Relaxed structures from a DFT study of these cases:
- B in place of one Rh atom 0.5 Å below the Si-terminated MnP-type RhSi(011) surface; axes b < a < c
- B in place of one Rh atom 0.8 Å below the Si-terminated MnP-type RhSi(011) surface; axes b < a < c
- B in place of one Rh atom 3.3 Å below the Si-terminated MnP-type RhSi(011) surface; axes b < a < c

They can include metastable forms, forms that only their symmetry keeps from distorting, and reference structures, such as a clean host or a free molecule. Many lattices were held, and may come from another functional. Learned potentials proposed many of the starting structures, and made any amorphous part.

A slab (1 B, 31 Rh and 32 Si atoms), relaxed in rev-vdW-DF2 with the first 20 atoms held:
64
Lattice="9.0261 0 0 -2.1576 8.7645 0 0 0 23.6" pbc="T T F"
Si 0.008 1.305 5.5
Si 6.682 4.062 5.5
Si 3.442 5.688 5.5
Si 1.09 8.444 5.5
Rh -0.078 3.615 6.226
Rh 4.418 3.594 6.226
Rh -1.174 7.976 6.226
Rh 3.356 7.998 6.226
Rh 2.271 1.739 6.491
Rh 6.801 1.761 6.491
Rh 1.209 6.143 6.491
Rh 5.705 6.121 6.491
Si 4.537 1.292 7.217
Si 2.185 4.05 7.217
Si -1.054 5.675 7.217
Si 5.619 8.432 7.217
Si 1.077 0.468 8.293
Si 7.751 3.225 8.293
Si 4.511 4.85 8.293
Si 2.159 7.607 8.293
Rh 5.494 2.742 9.046
Rh 4.453 7.148 9.045
Rh 1.023 2.767 9.07
Rh -0.09 7.122 9.055
Rh 3.349 0.88 9.288
Rh 7.897 0.922 9.264
Rh 2.309 5.302 9.282
Rh 6.78 5.269 9.274
Si 5.636 0.43 9.977
Si 3.27 3.195 10.027
Si 0.041 4.831 9.988
Si 6.694 7.575 10.012
Si -0.178 2.371 11.104
Si 5.591 4.018 11.101
Si 3.26 6.745 11.113
Si 0.003 8.391 11.108
Rh 6.576 1.902 11.746
Rh 0.975 6.273 11.815
Rh 2.068 1.938 11.859
Rh 5.516 6.31 11.869
Rh 4.423 0.037 12.005
Rh 8.953 0.076 12.045
Rh 7.84 4.457 12.03
Rh 3.387 4.441 12.084
Si 4.382 2.343 12.802
Si 1.091 3.992 12.825
Si -1.245 6.751 12.785
Si 4.531 8.366 12.828
Si 6.98 3.015 13.807
Si 0.938 1.396 14.007
Si 4.378 5.73 14.009
Si 1.201 7.518 13.953
Rh 3.325 1.109 14.472
Rh 7.736 0.886 14.625
Rh 2.134 5.31 14.578
Rh 6.633 5.305 14.781
Rh -1.088 7.868 14.823
Rh 3.403 7.935 14.828
Rh 0.02 3.528 14.891
Si 2.391 3.101 15.231
Si 5.458 1.667 15.354
Si -0.063 5.839 15.37
Si 5.648 7.414 15.404
B 5.843 3.611 15.459

A slab (1 B, 31 Rh and 32 Si atoms), relaxed in rev-vdW-DF2 with the first 20 atoms held:
64
Lattice="9.0261 0 0 -2.1576 8.7645 0 0 0 23.6" pbc="T T F"
Si 0.008 1.305 5.5
Si 6.682 4.062 5.5
Si 3.442 5.688 5.5
Si 1.09 8.444 5.5
Rh -0.078 3.615 6.226
Rh 4.418 3.594 6.226
Rh -1.174 7.976 6.226
Rh 3.356 7.998 6.226
Rh 2.271 1.739 6.491
Rh 6.801 1.761 6.491
Rh 1.209 6.143 6.491
Rh 5.705 6.121 6.491
Si 4.537 1.292 7.217
Si 2.185 4.05 7.217
Si -1.054 5.675 7.217
Si 5.619 8.432 7.217
Si 1.077 0.468 8.293
Si 7.751 3.225 8.293
Si 4.511 4.85 8.293
Si 2.159 7.607 8.293
Rh 5.5 2.727 9.024
Rh 1.011 2.77 9.068
Rh -0.084 7.117 9.069
Rh 4.446 7.143 9.066
Rh 3.345 0.884 9.293
Rh 7.901 0.909 9.261
Rh 2.316 5.28 9.319
Rh 6.781 5.277 9.283
Si 5.631 0.428 10.005
Si 3.264 3.18 10.05
Si 0.036 4.823 10.024
Si 6.696 7.578 10.029
Si 5.662 3.961 11.008
Si -0.132 2.335 11.121
Si 3.273 6.744 11.123
Si 0.035 8.377 11.121
Rh 6.644 1.82 11.777
Rh 2.116 1.917 11.919
Rh 1.006 6.253 11.867
Rh 5.528 6.276 11.928
Rh 4.445 0.03 12.064
Rh 8.988 0.038 12.083
Rh 3.463 4.429 12.141
Rh 7.833 4.419 12.076
Si 1.121 3.974 12.821
Si 4.549 8.36 12.837
Si 4.476 2.342 12.919
Si -1.204 6.762 12.854
B 5.405 4.32 13.233
Si 0.971 1.392 14.036
Si 6.863 3.057 13.964
Si 1.202 7.532 13.986
Si 4.31 5.829 14.146
Rh 3.364 1.115 14.6
Rh 2.099 5.299 14.621
Rh 6.693 5.442 14.595
Rh 7.71 0.935 14.672
Rh 0.001 3.514 14.849
Rh -1.045 7.921 14.93
Rh 3.415 7.9 14.882
Si 2.366 3.101 15.292
Si 5.495 1.427 15.354
Si -0.069 5.825 15.392
Si 5.712 7.454 15.427

A slab (1 B, 31 Rh and 32 Si atoms), relaxed in rev-vdW-DF2 with the first 20 atoms held:
64
Lattice="9.0261 0 0 -2.1576 8.7645 0 0 0 23.6" pbc="T T F"
Si 0.008 1.305 5.5
Si 6.682 4.062 5.5
Si 3.442 5.688 5.5
Si 1.09 8.444 5.5
Rh -0.078 3.615 6.226
Rh 4.418 3.594 6.226
Rh -1.174 7.976 6.226
Rh 3.356 7.998 6.226
Rh 2.271 1.739 6.491
Rh 6.801 1.761 6.491
Rh 1.209 6.143 6.491
Rh 5.705 6.121 6.491
Si 4.537 1.292 7.217
Si 2.185 4.05 7.217
Si -1.054 5.675 7.217
Si 5.619 8.432 7.217
Si 1.077 0.468 8.293
Si 7.751 3.225 8.293
Si 4.511 4.85 8.293
Si 2.159 7.607 8.293
Rh 4.452 7.153 9.009
Rh 5.496 2.744 9.064
Rh 1.015 2.772 9.055
Rh -0.072 7.11 9.084
Rh 3.353 0.886 9.292
Rh 7.899 0.918 9.278
Rh 2.296 5.303 9.284
Rh 6.79 5.261 9.268
Si 5.635 0.449 9.996
Si 0.028 4.814 10.005
Si 6.712 7.57 10.01
Si 3.263 3.205 10.06
Si 3.315 6.724 11.042
Si -0.14 2.343 11.116
Si 5.627 3.964 11.125
Si 0.039 8.362 11.119
Rh 5.562 6.259 11.812
Rh 2.131 1.9 11.883
Rh 6.614 1.885 11.855
Rh 1.041 6.263 11.906
Rh 4.479 0 12.046
Rh 9.01 0.044 12.063
Rh 7.904 4.415 12.066
Rh 3.341 4.482 12.229
Si 4.388 2.291 12.846
Si 4.611 8.327 12.763
Si 1.081 3.896 12.878
Si -1.279 6.689 12.88
B 2.527 6.118 13.448
Si 6.94 3.011 14.001
Si 4.509 5.624 14.025
Si 1.126 7.496 14.026
Si 1.025 1.333 14.054
Rh 7.791 0.785 14.649
Rh 3.372 0.964 14.666
Rh 6.803 5.293 14.716
Rh 3.44 7.711 14.709
Rh 4.616 3.42 14.9
Rh 0.138 3.498 14.961
Rh -1.01 7.811 14.96
Si 5.606 1.309 15.358
Si 2.37 3.036 15.383
Si 5.721 7.31 15.379
Si -0.074 5.71 15.519

A slab (1 B, 31 Rh and 32 Si atoms), relaxed in rev-vdW-DF2 with the first 20 atoms held:
64
Lattice="9.0261 0 0 -2.1576 8.7645 0 0 0 23.6" pbc="T T F"
Si 0.008 1.305 5.5
Si 6.682 4.062 5.5
Si 3.442 5.688 5.5
Si 1.09 8.444 5.5
Rh -0.078 3.615 6.226
Rh 4.418 3.594 6.226
Rh -1.174 7.976 6.226
Rh 3.356 7.998 6.226
Rh 2.271 1.739 6.491
Rh 6.801 1.761 6.491
Rh 1.209 6.143 6.491
Rh 5.705 6.121 6.491
Si 4.537 1.292 7.217
Si 2.185 4.05 7.217
Si -1.054 5.675 7.217
Si 5.619 8.432 7.217
Si 1.077 0.468 8.293
Si 7.751 3.225 8.293
Si 4.511 4.85 8.293
Si 2.159 7.607 8.293
Rh -0.099 7.119 9.028
Rh 5.503 2.737 9.071
Rh 1.019 2.771 9.054
Rh 4.455 7.149 9.067
Rh 3.346 0.887 9.26
Rh 7.907 0.918 9.294
Rh 2.313 5.298 9.275
Rh 6.777 5.258 9.281
Si 5.638 0.447 9.984
Si 3.273 3.204 10.018
Si 0.038 4.819 9.968
Si 6.696 7.559 10.021
Si -0.187 2.375 11.119
Si 5.601 3.997 11.132
Si 3.263 6.74 11.123
Si -0.01 8.406 11.071
Rh 0.976 6.292 11.727
Rh 2.09 1.949 11.796
Rh 6.572 1.897 11.852
Rh 5.517 6.307 11.871
Rh 4.411 0.056 11.991
Rh 8.972 0.073 12.041
Rh 7.857 4.436 12.009
Rh 3.365 4.477 12.128
Si 4.337 2.33 12.805
Si 1.105 4.051 12.791
Si -1.241 6.724 12.804
Si 4.505 8.342 12.844
Si 1.225 7.456 13.799
Si 1.006 1.402 13.952
Si 6.891 3.123 13.963
Si 4.387 5.773 14.041
Rh 7.738 0.899 14.536
Rh 3.38 0.989 14.621
Rh 6.802 5.416 14.6
Rh 4.561 3.541 14.805
Rh 0.1 3.581 14.822
Rh -1.029 7.938 14.793
Rh 3.463 7.802 15.056
Si 2.323 3.083 15.232
Si 5.582 1.438 15.354
Si 5.782 7.414 15.385
Si 0.108 5.856 15.499
B 1.851 6.729 15.594

A slab (1 B, 31 Rh and 32 Si atoms), relaxed in rev-vdW-DF2 with the first 20 atoms held:
64
Lattice="9.0261 0 0 -2.1576 8.7645 0 0 0 23.6" pbc="T T F"
Si 0.008 1.305 5.5
Si 6.682 4.062 5.5
Si 3.442 5.688 5.5
Si 1.09 8.444 5.5
Rh -0.078 3.615 6.226
Rh 4.418 3.594 6.226
Rh -1.174 7.976 6.226
Rh 3.356 7.998 6.226
Rh 2.271 1.739 6.491
Rh 6.801 1.761 6.491
Rh 1.209 6.143 6.491
Rh 5.705 6.121 6.491
Si 4.537 1.292 7.217
Si 2.185 4.05 7.217
Si -1.054 5.675 7.217
Si 5.619 8.432 7.217
Si 1.077 0.468 8.293
Si 7.751 3.225 8.293
Si 4.511 4.85 8.293
Si 2.159 7.607 8.293
Rh -0.08 7.107 9.04
Rh 5.504 2.734 9.057
Rh 1.025 2.762 9.061
Rh 4.419 7.17 9.085
Rh 3.352 0.872 9.282
Rh 7.905 0.912 9.278
Rh 2.291 5.299 9.283
Rh 6.783 5.258 9.273
Si 3.272 3.175 10.031
Si 0.044 4.832 10.024
Si 6.735 7.56 10.008
Si 5.61 0.484 10.054
Si -0.156 2.346 11.104
Si 5.634 3.961 11.117
Si 3.357 6.571 11.084
Si 0.079 8.341 11.098
Rh 6.584 1.841 11.802
Rh 2.134 1.854 11.838
Rh 5.61 6.23 11.854
Rh 8.987 0.042 12.025
Rh 1.059 6.324 11.99
Rh 3.383 4.382 12.114
Rh 7.924 4.401 12.057
B 2.58 7.552 12.742
Si 4.516 8.342 12.654
Si 4.373 2.205 12.754
Si -1.228 6.721 12.839
Si 1.107 3.9 12.862
Si 0.952 1.324 13.963
Si 6.824 3.056 13.955
Si 4.393 5.692 13.981
Si 1.093 7.4 14.211
Rh 7.696 0.846 14.534
Rh 3.308 0.977 14.548
Rh 6.725 5.358 14.604
Rh 2.106 5.223 14.66
Rh 3.371 7.831 14.717
Rh 4.54 3.457 14.803
Rh 0.004 3.396 14.895
Rh -1.094 7.866 14.908
Si 5.537 1.39 15.338
Si 5.662 7.376 15.306
Si 2.293 2.963 15.356
Si -0.127 5.687 15.472

A slab (1 B, 31 Rh and 32 Si atoms), relaxed in rev-vdW-DF2 with the first 20 atoms held:
64
Lattice="9.0261 0 0 -2.1576 8.7645 0 0 0 23.6" pbc="T T F"
Si 0.008 1.305 5.5
Si 6.682 4.062 5.5
Si 3.442 5.688 5.5
Si 1.09 8.444 5.5
Rh -0.078 3.615 6.226
Rh 4.418 3.594 6.226
Rh -1.174 7.976 6.226
Rh 3.356 7.998 6.226
Rh 2.271 1.739 6.491
Rh 6.801 1.761 6.491
Rh 1.209 6.143 6.491
Rh 5.705 6.121 6.491
Si 4.537 1.292 7.217
Si 2.185 4.05 7.217
Si -1.054 5.675 7.217
Si 5.619 8.432 7.217
Si 1.077 0.468 8.293
Si 7.751 3.225 8.293
Si 4.511 4.85 8.293
Si 2.159 7.607 8.293
Rh 5.503 2.733 9.057
Rh 1.019 2.761 9.061
Rh -0.081 7.111 9.065
Rh 4.451 7.144 9.058
Rh 3.352 0.88 9.271
Rh 7.878 0.927 9.299
Rh 2.302 5.296 9.284
Rh 6.791 5.26 9.275
Si 3.276 3.186 9.977
Si 0.034 4.818 10.004
Si 6.724 7.585 9.995
Si 5.599 0.437 10.091
Si -0.223 2.373 11.099
Si 5.617 3.999 11.087
Si 3.221 6.801 11.108
Si 0.105 8.405 11.106
Rh 2.107 1.927 11.78
Rh 0.998 6.315 11.806
Rh 5.56 6.291 11.81
Rh 6.497 1.838 11.884
Rh 8.962 0.104 12.018
Rh 3.354 4.499 11.99
Rh 7.858 4.408 12.052
Si 4.55 8.312 12.635
Si 4.266 2.42 12.714
Si 1.111 3.988 12.791
Si -1.227 6.755 12.766
B 5.634 1.174 13.792
Si 1.252 7.523 13.873
Si 1.002 1.43 13.956
Si 4.412 5.825 13.964
Si 6.827 3.148 14.073
Rh 3.442 1.068 14.471
Rh 2.154 5.345 14.546
Rh 7.733 0.961 14.59
Rh 6.761 5.478 14.581
Rh 3.456 7.977 14.692
Rh 0.05 3.522 14.842
Rh 4.557 3.604 14.796
Rh -0.994 7.968 14.789
Si 2.333 3.074 15.316
Si -0.018 5.866 15.313
Si 5.758 7.493 15.321
Si 5.551 1.582 15.892
